Relaxed structures: P-3m1 BaMg2Bi2(0001) on P42/mnm SnO2(101)

4 cells of BaMg2Bi2(0001) on 3 of SnO2(101), with [11-20] along [010]; the film is strained by +2.1% and −2.2% in the plane and +0.2% along its normal. The learned potential PET-MAD placed the film on the substrate, for up to three pairs of terminations. DFT then relaxed up to 6 Å on each side of the interface, with the rest of the substrate held and the rest of the film rigid, and the same atoms of each slab alone.

The interface (12 Ba, 24 Bi, 24 Mg, 84 O and 42 Sn atoms), relaxed in r2SCAN+rVV10:
186
Lattice="4.7519 0 0 0 17.195 0 0 0 56" pbc="T T F"
O 0.876 0.989 7.041
O 1.494 3.852 7.04
O 0.876 6.72 7.041
O 1.494 9.583 7.04
O 0.876 12.452 7.041
O 1.494 15.315 7.04
Sn 2.195 2.227 7.913
Sn 0.182 5.092 7.914
Sn 2.195 7.959 7.913
Sn 0.182 10.824 7.914
Sn 2.195 13.69 7.913
Sn 0.182 16.555 7.914
O 3.286 0.513 8.612
O 3.84 3.379 8.614
O 3.286 6.245 8.612
O 3.84 9.11 8.614
O 3.286 11.977 8.612
O 3.84 14.842 8.614
O 1.455 2.027 9.795
O 0.92 4.892 9.796
O 1.455 7.759 9.795
O 0.92 10.623 9.796
O 1.455 13.49 9.795
O 0.92 16.355 9.796
Sn 2.407 0.357 10.521
Sn 4.72 3.222 10.521
Sn 2.407 6.088 10.521
Sn 4.72 8.953 10.521
Sn 2.407 11.82 10.521
Sn 4.72 14.685 10.521
O 3.825 1.568 11.342
O 3.3 4.433 11.34
O 3.825 7.3 11.342
O 3.3 10.165 11.34
O 3.825 13.031 11.342
O 3.3 15.896 11.34
O 1.452 0.232 12.369
O 0.923 3.098 12.369
O 1.452 5.964 12.369
O 0.923 8.829 12.369
O 1.452 11.695 12.369
O 0.923 14.561 12.369
Sn 0 1.436 13.181
Sn 2.376 4.302 13.181
Sn 0 7.168 13.181
Sn 2.376 10.034 13.181
Sn 0 12.899 13.181
Sn 2.376 15.765 13.181
O 3.3 2.64 13.993
O 3.828 5.506 13.993
O 3.3 8.372 13.993
O 3.828 11.238 13.993
O 3.3 14.104 13.993
O 3.828 16.97 13.993
O 0.923 1.306 15.026
O 1.452 4.172 15.026
O 0.923 7.037 15.026
O 1.452 9.903 15.026
O 0.923 12.769 15.026
O 1.452 15.635 15.026
Sn 2.376 2.51 15.838
Sn 0 5.376 15.838
Sn 2.376 8.242 15.838
Sn 0 11.107 15.838
Sn 2.376 13.973 15.838
Sn 0 16.839 15.838
O 3.3 0.848 16.65
O 3.828 3.714 16.65
O 3.3 6.58 16.65
O 3.828 9.446 16.65
O 3.3 12.312 16.65
O 3.828 15.178 16.65
O 1.452 2.38 17.683
O 0.923 5.246 17.683
O 1.452 8.111 17.683
O 0.923 10.977 17.683
O 1.452 13.843 17.683
O 0.923 16.709 17.683
Sn 2.376 0.718 18.495
Sn 0 3.584 18.495
Sn 2.376 6.45 18.495
Sn 0 9.316 18.495
Sn 2.376 12.181 18.495
Sn 0 15.047 18.495
O 3.828 1.922 19.307
O 3.3 4.788 19.307
O 3.828 7.654 19.307
O 3.3 10.52 19.307
O 3.828 13.386 19.307
O 3.3 16.251 19.307
O 1.456 0.575 20.337
O 0.929 3.445 20.334
O 1.422 6.272 20.312
O 0.935 9.185 20.345
O 1.471 12.064 20.348
O 0.933 14.928 20.343
Sn 0.013 1.813 21.143
Sn 2.37 4.608 21.145
Sn 0.005 7.528 21.13
Sn 2.402 10.38 21.138
Sn 2.389 16.096 21.149
Sn 0.024 13.297 21.154
O 3.838 0.133 21.87
O 3.743 5.891 21.909
O 3.868 11.611 21.89
O 3.361 3.027 22.065
O 3.364 8.77 22.07
O 3.363 14.5 22.068
O 1.02 1.605 22.948
O 1.03 7.23 22.872
O 1.439 4.43 23.025
O 1.538 10.352 22.985
O 0.996 13.166 23.026
O 1.513 15.985 23.038
Sn 4.722 5.619 23.624
Sn 0.001 17.15 23.639
Sn 0.039 11.475 23.661
Sn 2.353 8.564 23.911
Sn 2.416 2.779 23.977
Sn 2.467 14.34 23.993
O 3.519 1.197 24.625
O 3.434 12.642 24.629
O 3.661 4.297 24.724
O 3.771 7.045 24.758
O 4.011 9.963 24.818
O 3.814 15.754 24.763
Mg 0.187 8.399 25.683
Mg 3.118 5.656 26.036
Mg 3.187 11.326 26.022
Mg 3.247 17.126 26.141
Bi 1.201 2.002 26.771
Bi 1.16 14.6 26.867
Bi 0.814 6.157 27.586
Bi 0.915 11.519 27.555
Ba 3.305 4.217 29.425
Ba 0.975 0.03 29.537
Ba 3.365 13.102 29.596
Ba 1.036 8.74 29.785
Bi 0.988 2.954 31.808
Bi 3.364 7.253 31.808
Bi 0.988 11.552 31.808
Bi 3.364 15.85 31.808
Mg 3.364 1.496 32.744
Mg 0.988 5.795 32.744
Mg 3.364 10.094 32.744
Mg 0.988 14.392 32.744
Mg 0.991 2.985 34.755
Mg 3.367 7.284 34.755
Mg 0.991 11.583 34.755
Mg 3.367 15.881 34.755
Bi 3.365 1.526 35.689
Bi 0.989 5.825 35.689
Bi 3.365 10.123 35.689
Bi 0.989 14.422 35.689
Ba 0.988 0.091 37.88
Ba 3.364 4.39 37.88
Ba 0.988 8.689 37.88
Ba 3.364 12.988 37.88
Bi 0.988 2.954 40.07
Bi 3.364 7.253 40.07
Bi 0.988 11.552 40.07
Bi 3.364 15.85 40.07
Mg 3.364 1.496 41.007
Mg 0.988 5.795 41.007
Mg 3.364 10.094 41.007
Mg 0.988 14.392 41.007
Mg 0.991 2.985 43.018
Mg 3.367 7.284 43.018
Mg 0.991 11.583 43.018
Mg 3.367 15.881 43.018
Bi 3.365 1.526 43.952
Bi 0.989 5.825 43.952
Bi 3.365 10.123 43.952
Bi 0.989 14.422 43.952
Ba 0.989 0.068 46.158
Ba 3.365 4.367 46.158
Ba 0.989 8.665 46.158
Ba 3.365 12.964 46.158
Bi 0.986 2.932 48.464
Bi 3.362 7.23 48.464
Bi 0.986 11.529 48.464
Bi 3.362 15.828 48.464
Mg 3.36 1.463 49.018
Mg 0.984 5.761 49.018
Mg 3.36 10.06 49.018
Mg 0.984 14.359 49.018

The strained slab of P-3m1 BaMg2Bi2(0001) alone (12 Ba, 24 Bi and 24 Mg atoms), relaxed in r2SCAN+rVV10:
60
Lattice="4.7519 0 0 0 17.195 0 0 0 35.84" pbc="T T F"
Mg 1.214 2.898 6.764
Mg 3.59 7.197 6.764
Mg 1.213 11.495 6.764
Mg 3.59 15.794 6.764
Bi 3.59 1.434 7.342
Bi 1.214 5.732 7.342
Bi 3.589 10.031 7.342
Bi 1.214 14.33 7.342
Ba 3.59 4.29 9.66
Ba 1.214 8.588 9.658
Ba 3.59 12.887 9.659
Ba 1.214 17.186 9.657
Bi 1.216 2.822 11.849
Bi 3.592 7.121 11.849
Bi 1.216 11.42 11.849
Bi 3.592 15.719 11.849
Mg 3.592 1.365 12.785
Mg 1.216 5.663 12.785
Mg 3.592 9.962 12.785
Mg 1.216 14.261 12.785
Mg 1.219 2.854 14.796
Mg 3.595 7.152 14.796
Mg 1.219 11.451 14.796
Mg 3.595 15.75 14.796
Bi 3.593 1.395 15.731
Bi 1.217 5.693 15.731
Bi 3.593 9.992 15.731
Bi 1.217 14.291 15.731
Ba 3.592 4.259 17.922
Ba 1.216 8.557 17.922
Ba 3.592 12.856 17.922
Ba 1.216 17.155 17.922
Bi 1.216 2.822 20.112
Bi 3.592 7.121 20.112
Bi 1.216 11.42 20.112
Bi 3.592 15.719 20.112
Mg 3.592 1.365 21.048
Mg 1.216 5.663 21.048
Mg 3.592 9.962 21.048
Mg 1.216 14.261 21.048
Mg 1.219 2.854 23.059
Mg 3.595 7.152 23.059
Mg 1.219 11.451 23.059
Mg 3.595 15.75 23.059
Bi 3.593 1.395 23.994
Bi 1.217 5.693 23.994
Bi 3.593 9.992 23.994
Bi 1.217 14.291 23.994
Ba 3.593 4.235 26.2
Ba 1.217 8.534 26.2
Ba 3.593 12.832 26.2
Ba 1.217 17.131 26.2
Bi 1.214 2.8 28.506
Bi 3.59 7.099 28.506
Bi 1.214 11.398 28.506
Bi 3.59 15.696 28.506
Mg 3.587 1.331 29.059
Mg 1.211 5.63 29.059
Mg 3.587 9.929 29.059
Mg 1.211 14.227 29.059
